Relaxed structures from a DFT study of the CsCl-type RhAl(110) / 7 atomic planes of Ta-terminated rock-salt TaN(111) / CsCl-type RhAl(110) junction

They can include metastable forms and reference structures, such as a clean host or a free molecule. Learned potentials proposed many of the starting structures, and made any amorphous part.

The stack (Al80N36Rh80Ta48), relaxed in r2SCAN under constraints:
244
Lattice="6.044 0 0 0 16.6176 0 0 0 43" pbc="T T F"
Al 1.511 0 6.5
Al 4.533 0 6.5
Rh 0 2.077 6.5
Rh 3.022 2.077 6.5
Al 1.511 4.154 6.5
Al 4.533 4.154 6.5
Rh 0 6.232 6.5
Rh 3.022 6.232 6.5
Al 1.511 8.309 6.5
Al 4.533 8.309 6.5
Rh 0 10.386 6.5
Rh 3.022 10.386 6.5
Al 1.511 12.463 6.5
Al 4.533 12.463 6.5
Rh 0 14.54 6.5
Rh 3.022 14.54 6.5
Rh 0 0 8.604
Rh 3.022 0 8.604
Al 1.511 2.077 8.604
Al 4.533 2.077 8.604
Rh 0 4.154 8.604
Rh 3.022 4.154 8.604
Al 1.511 6.232 8.604
Al 4.533 6.232 8.604
Rh 0 8.309 8.604
Rh 3.022 8.309 8.604
Al 1.511 10.386 8.604
Al 4.533 10.386 8.604
Rh 0 12.463 8.604
Rh 3.022 12.463 8.604
Al 1.511 14.54 8.604
Al 4.533 14.54 8.604
Al 1.496 16.612 10.632
Al 4.518 16.612 10.632
Rh 3.011 2.102 10.682
Rh 6.033 2.102 10.682
Al 1.512 4.174 10.704
Al 4.534 4.174 10.704
Rh 0.008 6.237 10.728
Rh 3.03 6.237 10.728
Al 1.523 8.307 10.721
Al 4.545 8.307 10.721
Rh 0.011 10.388 10.726
Rh 3.033 10.388 10.726
Al 1.516 12.451 10.714
Al 4.538 12.451 10.714
Rh 3.018 14.509 10.69
Rh 6.04 14.509 10.69
Rh 2.984 16.607 12.66
Rh 6.006 16.607 12.66
Al 1.48 2.094 12.777
Al 4.502 2.094 12.778
Rh 0.004 4.163 12.828
Rh 3.026 4.163 12.827
Rh 0.029 8.308 12.833
Rh 3.051 8.308 12.833
Al 1.501 14.525 12.816
Al 4.523 14.525 12.816
Al 1.534 6.236 12.889
Al 4.556 6.236 12.889
Al 1.54 10.383 12.855
Al 4.562 10.383 12.855
Rh 0.014 12.468 12.854
Rh 3.036 12.468 12.853
Al 1.443 0.017 14.641
Al 4.464 0.017 14.642
Rh 2.952 1.994 14.865
Rh 5.974 1.994 14.865
Al 1.533 4.114 14.949
Al 4.555 4.114 14.949
Rh 0.053 6.25 15.036
Rh 3.075 6.25 15.036
Al 1.574 8.311 15.023
Al 4.596 8.311 15.023
Rh 0.064 10.377 14.982
Rh 3.086 10.377 14.982
Al 1.559 12.476 15
Al 4.581 12.476 15
Rh 2.999 14.642 14.962
Rh 6.021 14.643 14.962
Ta 0.16 2.931 17.21
Ta 3.182 2.927 17.211
Ta 3.147 13.529 17.25
Ta 1.608 10.675 17.284
Ta 4.63 10.675 17.284
Ta 0.125 13.529 17.25
Ta 1.744 16.416 17.312
Ta 4.77 16.415 17.312
Ta 1.628 5.54 17.356
Ta 4.65 5.539 17.356
Ta 0.098 8.201 17.393
Ta 3.12 8.201 17.393
N 0.216 1.066 18.25
N 3.238 1.062 18.251
N 0.109 11.735 18.482
N 3.131 11.735 18.482
N 1.639 14.363 18.472
N 4.661 14.364 18.471
N 0.119 6.406 18.616
N 3.142 6.406 18.616
N 1.695 3.556 18.671
N 4.717 3.557 18.671
N 1.618 8.952 18.855
N 4.64 8.953 18.855
Ta 0.133 15.53 19.555
Ta 3.155 15.53 19.553
Ta 1.713 1.447 19.777
Ta 4.737 1.446 19.778
Ta 0.189 4.536 19.866
Ta 3.212 4.535 19.865
Ta 1.633 12.541 19.876
Ta 4.654 12.542 19.875
Ta 0.113 10.083 19.993
Ta 3.137 10.083 19.993
Ta 1.628 6.933 20.076
Ta 4.65 6.933 20.076
N 0.113 13.812 20.744
N 3.135 13.813 20.743
N 0.204 2.534 20.92
N 3.227 2.533 20.92
N 1.634 16.127 21.026
N 4.656 16.128 21.025
N 0.127 7.977 21.263
N 3.15 7.978 21.262
N 1.71 4.951 21.372
N 4.732 4.954 21.373
N 1.625 10.293 21.543
N 4.647 10.29 21.545
Ta 0.109 0.554 22.212
Ta 3.131 0.554 22.212
Ta 1.626 14.02 22.295
Ta 4.647 14.02 22.295
Ta 1.708 2.951 22.427
Ta 4.729 2.953 22.429
Ta 0.12 11.561 22.412
Ta 3.143 11.561 22.412
Ta 0.2 6.042 22.513
Ta 3.218 6.042 22.513
Ta 1.647 8.576 22.732
Ta 4.669 8.575 22.737
N 0.105 15.15 23.434
N 3.128 15.15 23.434
N 0.185 3.931 23.621
N 3.207 3.931 23.621
N 1.625 1.078 23.673
N 4.647 1.078 23.673
N 0.129 9.741 23.817
N 3.151 9.742 23.817
N 1.62 12.369 23.806
N 4.642 12.369 23.806
N 1.722 6.417 24.043
N 4.744 6.427 24.039
Ta 0.114 1.945 24.933
Ta 3.136 1.945 24.933
Ta 1.607 15.901 24.896
Ta 4.629 15.901 24.896
Ta 0.241 7.692 24.975
Ta 3.253 7.692 24.976
Ta 1.637 10.576 25.038
Ta 4.659 10.575 25.039
Ta 0.096 13.428 25.005
Ta 3.118 13.428 25.005
Ta 1.669 4.554 25.082
Ta 4.692 4.561 25.079
Rh 1.564 1.234 27.252
Rh 4.586 1.233 27.253
Al 0.021 3.37 27.34
Al 3.045 3.369 27.34
Rh 1.49 9.459 27.326
Rh 4.512 9.46 27.327
Al 0.049 11.625 27.288
Al 3.071 11.625 27.288
Rh 1.574 13.724 27.308
Rh 4.596 13.724 27.308
Al 0.062 15.79 27.266
Al 3.084 15.79 27.266
Rh 1.443 5.488 27.427
Rh 4.464 5.488 27.427
Al 2.955 7.466 27.647
Al 5.976 7.466 27.645
Al 0.023 1.247 29.4
Al 3.045 1.247 29.4
Rh 1.527 11.634 29.435
Rh 4.549 11.634 29.435
Al 0.029 13.718 29.434
Al 3.051 13.718 29.434
Rh 1.515 3.32 29.462
Rh 4.538 3.32 29.462
Al 2.993 5.389 29.512
Al 6.015 5.389 29.512
Al 3.013 9.576 29.473
Al 6.035 9.576 29.473
Rh 1.54 15.793 29.456
Rh 4.562 15.793 29.456
Rh 1.475 7.494 29.629
Rh 4.497 7.494 29.629
Rh 1.52 1.246 31.561
Rh 4.542 1.246 31.562
Al 0.002 3.309 31.585
Al 3.024 3.309 31.585
Rh 1.502 5.381 31.607
Rh 4.524 5.381 31.607
Rh 1.508 9.592 31.599
Rh 4.53 9.592 31.599
Al 0.006 11.65 31.575
Al 3.028 11.65 31.575
Rh 1.523 13.713 31.562
Rh 4.545 13.713 31.562
Al 0.013 15.794 31.569
Al 3.035 15.794 31.569
Al 3.009 7.489 31.656
Al 6.031 7.489 31.657
Al 0.001 1.252 33.686
Al 3.023 1.252 33.686
Rh 1.512 3.329 33.686
Rh 4.534 3.329 33.686
Al 0.001 5.406 33.686
Al 3.023 5.406 33.686
Rh 1.512 7.483 33.686
Rh 4.534 7.483 33.686
Al 0.001 9.56 33.686
Al 3.023 9.56 33.686
Rh 1.512 11.638 33.686
Rh 4.534 11.638 33.686
Al 0.001 13.715 33.686
Al 3.023 13.715 33.686
Rh 1.512 15.792 33.686
Rh 4.534 15.792 33.686
Rh 1.512 1.252 35.789
Rh 4.534 1.252 35.789
Al 0.001 3.329 35.789
Al 3.023 3.329 35.789
Rh 1.512 5.406 35.789
Rh 4.534 5.406 35.789
Al 0.001 7.483 35.789
Al 3.023 7.483 35.789
Rh 1.512 9.56 35.789
Rh 4.534 9.56 35.789
Al 0.001 11.638 35.789
Al 3.023 11.638 35.789
Rh 1.512 13.715 35.789
Rh 4.534 13.715 35.789
Al 0.001 15.792 35.789
Al 3.023 15.792 35.789

The stack (Al80N36Rh80Ta48), relaxed in r2SCAN under constraints:
244
Lattice="6.044 0 0 0 16.6176 0 0 0 43" pbc="T T F"
Al 1.511 0 6.5
Al 4.533 0 6.5
Rh 0 2.077 6.5
Rh 3.022 2.077 6.5
Al 1.511 4.154 6.5
Al 4.533 4.154 6.5
Rh 0 6.232 6.5
Rh 3.022 6.232 6.5
Al 1.511 8.309 6.5
Al 4.533 8.309 6.5
Rh 0 10.386 6.5
Rh 3.022 10.386 6.5
Al 1.511 12.463 6.5
Al 4.533 12.463 6.5
Rh 0 14.54 6.5
Rh 3.022 14.54 6.5
Rh 0 0 8.604
Rh 3.022 0 8.604
Al 1.511 2.077 8.604
Al 4.533 2.077 8.604
Rh 0 4.154 8.604
Rh 3.022 4.154 8.604
Al 1.511 6.232 8.604
Al 4.533 6.232 8.604
Rh 0 8.309 8.604
Rh 3.022 8.309 8.604
Al 1.511 10.386 8.604
Al 4.533 10.386 8.604
Rh 0 12.463 8.604
Rh 3.022 12.463 8.604
Al 1.511 14.54 8.604
Al 4.533 14.54 8.604
Al 1.529 12.457 10.635
Al 4.551 12.457 10.635
Al 1.51 0.019 10.704
Al 4.532 0.019 10.704
Rh 3.013 2.083 10.727
Rh 6.035 2.083 10.727
Al 1.496 4.153 10.72
Al 4.518 4.153 10.72
Rh 3.009 6.233 10.726
Rh 6.031 6.233 10.726
Al 1.505 8.297 10.714
Al 4.527 8.297 10.714
Rh 0.005 10.355 10.692
Rh 3.027 10.355 10.692
Rh 0.012 14.564 10.683
Rh 3.034 14.564 10.683
Rh 0.045 12.453 12.665
Rh 3.067 12.453 12.665
Rh 3.018 0.009 12.827
Rh 6.04 0.009 12.827
Rh 2.987 4.153 12.831
Rh 6.009 4.153 12.831
Al 1.524 10.371 12.818
Al 4.546 10.371 12.818
Al 1.548 14.556 12.779
Al 4.57 14.556 12.779
Al 1.484 2.082 12.887
Al 4.506 2.082 12.887
Al 1.476 6.228 12.854
Al 4.498 6.228 12.854
Rh 3.004 8.312 12.853
Rh 6.026 8.312 12.853
Al 1.595 12.481 14.652
Al 4.617 12.481 14.652
Rh 0.085 14.46 14.867
Rh 3.107 14.46 14.867
Al 1.485 16.58 14.948
Al 4.507 16.58 14.948
Rh 2.958 2.097 15.036
Rh 5.98 2.097 15.036
Al 1.436 4.156 15.021
Al 4.458 4.156 15.021
Rh 2.945 6.222 14.98
Rh 5.967 6.222 14.98
Al 1.452 8.319 14.999
Al 4.474 8.319 14.999
Rh 0.028 10.484 14.963
Rh 3.05 10.484 14.963
Ta 2.868 9.369 17.248
Ta 5.89 9.369 17.249
Ta 2.83 15.387 17.209
Ta 5.852 15.387 17.208
Ta 1.394 6.517 17.282
Ta 4.416 6.517 17.282
Ta 1.228 12.254 17.311
Ta 4.25 12.254 17.311
Ta 1.372 1.382 17.355
Ta 4.394 1.382 17.355
Ta 2.904 4.044 17.39
Ta 5.926 4.044 17.39
N 2.768 13.522 18.248
N 5.79 13.522 18.247
N 2.888 7.576 18.48
N 5.91 7.576 18.48
N 1.352 10.202 18.47
N 4.374 10.202 18.47
N 2.882 2.25 18.614
N 5.904 2.25 18.614
N 1.289 16.011 18.666
N 4.311 16.011 18.666
N 1.381 4.797 18.851
N 4.403 4.797 18.851
Ta 2.855 11.37 19.552
Ta 5.877 11.37 19.552
Ta 1.272 13.903 19.775
Ta 4.295 13.903 19.775
Ta 2.787 0.374 19.856
Ta 5.809 0.374 19.857
Ta 1.362 8.384 19.874
Ta 4.384 8.384 19.874
Ta 2.881 5.925 19.99
Ta 5.903 5.925 19.99
Ta 1.376 2.772 20.075
Ta 4.398 2.772 20.075
N 2.881 9.655 20.743
N 5.903 9.655 20.743
N 2.783 14.993 20.915
N 5.805 14.993 20.915
N 1.353 11.967 21.026
N 4.375 11.967 21.026
N 2.871 3.819 21.259
N 5.893 3.819 21.259
N 1.268 0.794 21.365
N 4.29 0.794 21.365
N 1.371 6.133 21.542
N 4.393 6.133 21.542
Ta 2.877 13.015 22.21
Ta 5.899 13.015 22.21
Ta 1.369 9.864 22.295
Ta 4.391 9.864 22.294
Ta 2.873 7.404 22.412
Ta 5.895 7.404 22.412
Ta 1.284 15.412 22.422
Ta 4.306 15.412 22.422
Ta 2.782 1.882 22.508
Ta 5.804 1.882 22.508
Ta 1.348 4.417 22.732
Ta 4.37 4.417 22.732
N 2.887 10.993 23.433
N 5.909 10.993 23.433
N 2.802 16.393 23.615
N 5.824 16.393 23.615
N 1.362 13.54 23.67
N 4.384 13.54 23.67
N 2.865 5.584 23.814
N 5.887 5.584 23.814
N 1.375 8.212 23.805
N 4.397 8.212 23.805
N 1.258 2.266 24.034
N 4.28 2.266 24.034
Ta 1.386 11.745 24.894
Ta 4.408 11.745 24.894
Ta 2.875 14.407 24.93
Ta 5.897 14.407 24.93
Ta 2.749 3.53 24.974
Ta 5.771 3.53 24.974
Ta 1.357 6.418 25.036
Ta 4.379 6.418 25.036
Ta 2.899 9.272 25.002
Ta 5.921 9.272 25.002
Ta 1.318 0.4 25.074
Ta 4.34 0.4 25.074
Rh 1.435 13.695 27.249
Rh 4.457 13.695 27.249
Rh 1.519 5.304 27.321
Rh 4.541 5.304 27.321
Al 2.952 7.47 27.285
Al 5.974 7.47 27.285
Rh 1.423 9.568 27.304
Rh 4.445 9.568 27.304
Al 2.935 11.635 27.263
Al 5.957 11.635 27.263
Al 2.979 15.83 27.335
Al 6.001 15.83 27.335
Rh 1.569 1.333 27.416
Rh 4.591 1.333 27.416
Al 0.056 3.311 27.638
Al 3.078 3.311 27.638
Rh 1.478 7.478 29.431
Rh 4.5 7.478 29.431
Al 2.972 9.562 29.429
Al 5.994 9.562 29.43
Al 2.979 13.71 29.396
Al 6.001 13.71 29.396
Al 0.015 1.235 29.505
Al 3.037 1.235 29.505
Al 3.015 5.421 29.467
Al 6.037 5.421 29.467
Rh 1.461 11.637 29.452
Rh 4.483 11.637 29.452
Rh 1.488 15.783 29.457
Rh 4.51 15.783 29.457
Rh 1.534 3.338 29.622
Rh 4.556 3.338 29.622
Rh 1.504 1.227 31.602
Rh 4.526 1.227 31.602
Rh 1.497 5.436 31.594
Rh 4.519 5.436 31.594
Al 2.998 7.494 31.57
Al 6.02 7.494 31.57
Rh 1.48 9.558 31.558
Rh 4.502 9.558 31.558
Al 2.99 11.639 31.564
Al 6.012 11.639 31.564
Rh 1.484 13.709 31.556
Rh 4.506 13.709 31.556
Al 3.002 15.773 31.581
Al 6.024 15.773 31.581
Al 3.019 3.334 31.651
Al 6.041 3.334 31.651
Al 3.003 1.252 33.681
Al 6.025 1.252 33.681
Rh 1.492 3.329 33.681
Rh 4.514 3.329 33.681
Al 3.003 5.406 33.681
Al 6.025 5.406 33.681
Rh 1.492 7.483 33.681
Rh 4.514 7.483 33.681
Al 3.003 9.56 33.681
Al 6.025 9.56 33.681
Rh 1.492 11.638 33.681
Rh 4.514 11.638 33.681
Al 3.003 13.715 33.681
Al 6.025 13.715 33.681
Rh 1.492 15.792 33.681
Rh 4.514 15.792 33.681
Rh 1.492 1.252 35.785
Rh 4.514 1.252 35.785
Al 3.003 3.329 35.785
Al 6.025 3.329 35.785
Rh 1.492 5.406 35.785
Rh 4.514 5.406 35.785
Al 3.003 7.483 35.785
Al 6.025 7.483 35.785
Rh 1.492 9.56 35.785
Rh 4.514 9.56 35.785
Al 3.003 11.638 35.785
Al 6.025 11.638 35.785
Rh 1.492 13.715 35.785
Rh 4.514 13.715 35.785
Al 3.003 15.792 35.785
Al 6.025 15.792 35.785

The stack (Al80N36Rh80Ta48), relaxed in r2SCAN under constraints:
244
Lattice="6.044 0 0 0 16.6176 0 0 0 43" pbc="T T F"
Al 1.511 0 6.5
Al 4.533 0 6.5
Rh 0 2.077 6.5
Rh 3.022 2.077 6.5
Al 1.511 4.154 6.5
Al 4.533 4.154 6.5
Rh 0 6.232 6.5
Rh 3.022 6.232 6.5
Al 1.511 8.309 6.5
Al 4.533 8.309 6.5
Rh 0 10.386 6.5
Rh 3.022 10.386 6.5
Al 1.511 12.463 6.5
Al 4.533 12.463 6.5
Rh 0 14.54 6.5
Rh 3.022 14.54 6.5
Rh 0 0 8.604
Rh 3.022 0 8.604
Al 1.511 2.077 8.604
Al 4.533 2.077 8.604
Rh 0 4.154 8.604
Rh 3.022 4.154 8.604
Al 1.511 6.232 8.604
Al 4.533 6.232 8.604
Rh 0 8.309 8.604
Rh 3.022 8.309 8.604
Al 1.511 10.386 8.604
Al 4.533 10.386 8.604
Rh 0 12.463 8.604
Rh 3.022 12.463 8.604
Al 1.511 14.54 8.604
Al 4.533 14.54 8.604
Al 1.531 12.457 10.634
Al 4.553 12.457 10.634
Al 1.51 0.019 10.703
Al 4.532 0.019 10.703
Rh 3.011 2.083 10.725
Rh 6.033 2.083 10.725
Al 1.494 4.152 10.718
Al 4.516 4.152 10.718
Rh 3.007 6.233 10.724
Rh 6.029 6.233 10.724
Al 1.504 8.297 10.712
Al 4.526 8.297 10.712
Rh 0.005 10.356 10.69
Rh 3.027 10.356 10.69
Rh 0.014 14.564 10.681
Rh 3.036 14.564 10.681
Rh 0.051 12.453 12.663
Rh 3.073 12.453 12.663
Rh 3.018 0.009 12.824
Rh 6.04 0.009 12.824
Rh 2.982 4.153 12.829
Rh 6.005 4.153 12.829
Rh 3.001 8.312 12.849
Rh 6.023 8.312 12.849
Al 1.526 10.371 12.815
Al 4.548 10.371 12.814
Al 1.553 14.556 12.775
Al 4.575 14.556 12.775
Al 1.481 2.082 12.885
Al 4.503 2.082 12.885
Al 1.471 6.228 12.85
Al 4.493 6.228 12.85
Al 1.606 12.482 14.652
Al 4.629 12.482 14.651
Rh 0.095 14.461 14.862
Rh 3.117 14.46 14.862
Al 1.483 16.583 14.942
Al 4.505 16.583 14.943
Rh 2.949 2.099 15.033
Rh 5.971 2.099 15.033
Al 1.425 4.158 15.017
Al 4.447 4.158 15.017
Rh 2.932 6.222 14.976
Rh 5.954 6.222 14.976
Al 1.442 8.317 14.993
Al 4.464 8.317 14.993
Rh 0.033 10.483 14.957
Rh 3.055 10.483 14.957
Ta 2.842 9.37 17.243
Ta 5.864 9.37 17.243
Ta 2.812 15.386 17.203
Ta 5.833 15.386 17.203
Ta 1.374 6.518 17.279
Ta 4.396 6.519 17.279
Ta 1.196 12.253 17.303
Ta 4.217 12.254 17.303
Ta 1.357 1.383 17.351
Ta 4.379 1.383 17.351
Ta 2.889 4.045 17.386
Ta 5.911 4.045 17.386
N 2.743 13.522 18.242
N 5.765 13.522 18.242
N 2.864 7.578 18.476
N 5.886 7.578 18.476
N 1.326 10.202 18.465
N 4.348 10.202 18.466
N 2.864 2.251 18.609
N 5.887 2.252 18.609
N 1.272 16.011 18.659
N 4.294 16.011 18.659
N 1.36 4.797 18.847
N 4.382 4.796 18.848
Ta 2.828 11.37 19.546
Ta 5.85 11.37 19.546
Ta 2.773 0.373 19.85
Ta 5.796 0.374 19.85
Ta 1.252 13.902 19.77
Ta 4.274 13.902 19.77
Ta 1.335 8.384 19.871
Ta 4.357 8.383 19.872
Ta 2.856 5.926 19.986
Ta 5.879 5.926 19.986
Ta 1.353 2.773 20.069
Ta 4.375 2.773 20.069
N 2.851 9.656 20.738
N 5.873 9.656 20.738
N 2.769 14.994 20.908
N 5.792 14.994 20.908
N 1.321 11.967 21.021
N 4.343 11.966 21.021
N 2.848 3.82 21.255
N 5.872 3.82 21.256
N 1.264 0.795 21.359
N 4.286 0.793 21.358
N 1.342 6.131 21.539
N 4.364 6.134 21.537
Ta 2.84 13.013 22.207
Ta 5.862 13.013 22.207
Ta 1.335 9.863 22.29
Ta 4.357 9.863 22.29
Ta 2.844 7.404 22.407
Ta 5.867 7.404 22.408
Ta 1.276 15.41 22.416
Ta 4.297 15.408 22.414
Ta 2.786 1.882 22.504
Ta 5.803 1.882 22.504
Ta 1.326 4.416 22.731
Ta 4.348 4.418 22.725
N 2.846 10.995 23.428
N 5.868 10.995 23.428
N 2.792 16.39 23.608
N 5.814 16.389 23.608
N 1.323 13.541 23.666
N 4.345 13.541 23.666
N 2.839 5.58 23.81
N 5.861 5.58 23.811
N 1.338 8.211 23.801
N 4.36 8.212 23.801
N 1.269 2.27 24.029
N 4.291 2.257 24.032
Ta 1.334 11.747 24.889
Ta 4.356 11.746 24.889
Ta 2.831 14.408 24.927
Ta 5.853 14.408 24.927
Ta 2.787 3.53 24.97
Ta 5.794 3.531 24.969
Ta 1.328 6.417 25.032
Ta 4.35 6.417 25.031
Ta 2.851 9.272 24.998
Ta 5.873 9.272 24.998
Ta 1.297 0.403 25.07
Ta 4.32 0.393 25.073
Rh 1.355 13.702 27.245
Rh 4.377 13.703 27.245
Rh 1.388 5.303 27.324
Rh 4.409 5.301 27.323
Al 2.871 7.469 27.28
Al 5.892 7.469 27.28
Rh 1.352 9.572 27.3
Rh 4.374 9.572 27.3
Al 2.862 11.64 27.258
Al 5.884 11.64 27.258
Al 2.876 15.843 27.331
Al 5.901 15.843 27.331
Rh 1.409 1.342 27.422
Rh 4.431 1.343 27.422
Al 2.918 3.318 27.659
Al 5.941 3.318 27.658
Rh 1.373 7.482 29.427
Rh 4.395 7.482 29.427
Al 2.877 9.568 29.425
Al 5.899 9.568 29.425
Rh 1.365 11.643 29.448
Rh 4.387 11.643 29.448
Al 2.878 13.715 29.391
Al 5.901 13.715 29.391
Al 2.903 1.239 29.507
Al 5.924 1.239 29.507
Al 2.893 5.427 29.471
Al 5.915 5.427 29.471
Rh 1.375 15.788 29.454
Rh 4.397 15.788 29.453
Rh 1.394 3.344 29.63
Rh 4.416 3.344 29.63
Rh 1.382 1.231 31.6
Rh 4.404 1.231 31.6
Rh 1.379 5.443 31.593
Rh 4.401 5.443 31.593
Al 2.887 7.501 31.567
Al 5.909 7.501 31.567
Rh 1.373 9.564 31.554
Rh 4.395 9.564 31.554
Al 2.883 11.644 31.56
Al 5.905 11.644 31.56
Rh 1.374 13.714 31.552
Rh 4.396 13.714 31.552
Al 2.888 15.777 31.577
Al 5.91 15.777 31.577
Al 2.895 3.339 31.653
Al 5.917 3.339 31.653
Al 2.888 1.257 33.677
Al 5.91 1.257 33.677
Rh 1.377 3.334 33.677
Rh 4.399 3.334 33.677
Al 2.888 5.411 33.677
Al 5.91 5.411 33.677
Rh 1.377 7.489 33.677
Rh 4.399 7.489 33.677
Al 2.888 9.566 33.677
Al 5.91 9.566 33.677
Rh 1.377 11.643 33.677
Rh 4.399 11.643 33.677
Al 2.888 13.72 33.677
Al 5.91 13.72 33.677
Rh 1.377 15.797 33.677
Rh 4.399 15.797 33.677
Rh 1.377 1.257 35.781
Rh 4.399 1.257 35.781
Al 2.888 3.334 35.781
Al 5.91 3.334 35.781
Rh 1.377 5.411 35.781
Rh 4.399 5.411 35.781
Al 2.888 7.489 35.781
Al 5.91 7.489 35.781
Rh 1.377 9.566 35.781
Rh 4.399 9.566 35.781
Al 2.888 11.643 35.781
Al 5.91 11.643 35.781
Rh 1.377 13.72 35.781
Rh 4.399 13.72 35.781
Al 2.888 15.797 35.781
Al 5.91 15.797 35.781
